Relaxed point defects in Au2InBi (Pm)

Each is one defect in a periodic cell, named by the atoms that it adds and removes. Nearby atoms may have rearranged, and its site needn't be the most stable one. Unless it was free, the lattice is the bulk crystal's, which may come from another functional.

One Bi vacancy (Au24Bi11In12), relaxed in r2SCAN:
47
Lattice="0.7027 0 11.0714 6.0325 -7.8689 -5.2591 1.4054 15.7378 22.1427" pbc="T T T"
Bi 2.185 -2.121 -0.518
Au 4.375 -4.164 0.041
Au 4.676 -1.906 2.236
In 2.344 0.143 2.679
Au 0.355 1.967 3.887
Bi 4.417 -1.824 5.102
Au 2.093 0.209 5.543
Au 6.592 -3.767 5.615
Au 6.591 0.03 5.777
Au 2.984 -2.02 7.707
Au 2.88 1.967 7.714
In 0.692 -0.034 8.031
In 0.692 3.968 8.031
In 5.273 -4.092 8.26
In 4.972 0.004 8.348
Bi 2.603 1.967 10.55
Bi 2.888 6.055 10.553
Bi 6.992 -1.967 10.72
Bi 7.003 1.967 10.761
Au 4.736 0.03 11.235
Au 4.736 3.905 11.235
Au 1.179 5.886 13.071
Au 5.379 1.967 13.327
Au 5.379 5.84 13.307
In 3.047 3.791 13.751
In 3.268 7.849 13.776
Bi 5.191 1.967 16.201
Bi 5.12 5.758 16.174
Au 2.796 3.725 16.614
Au 7.295 7.702 16.686
Au 3.049 7.86 16.662
Au 7.293 3.904 16.848
Au 3.758 9.836 18.736
Au 3.687 5.954 18.779
In 1.462 7.897 19.19
In 1.462 11.775 19.19
In 5.975 8.026 19.332
In 5.675 3.93 19.419
Bi 3.474 9.836 21.6
Bi 7.695 5.901 21.791
Au 5.78 8.098 22.184
Au 1.882 13.786 24.142
Au 1.91 9.836 24.227
Au 6.096 9.836 24.374
In 3.971 11.823 24.848
Bi 6.042 9.836 27.284
Au 3.751 11.812 27.733
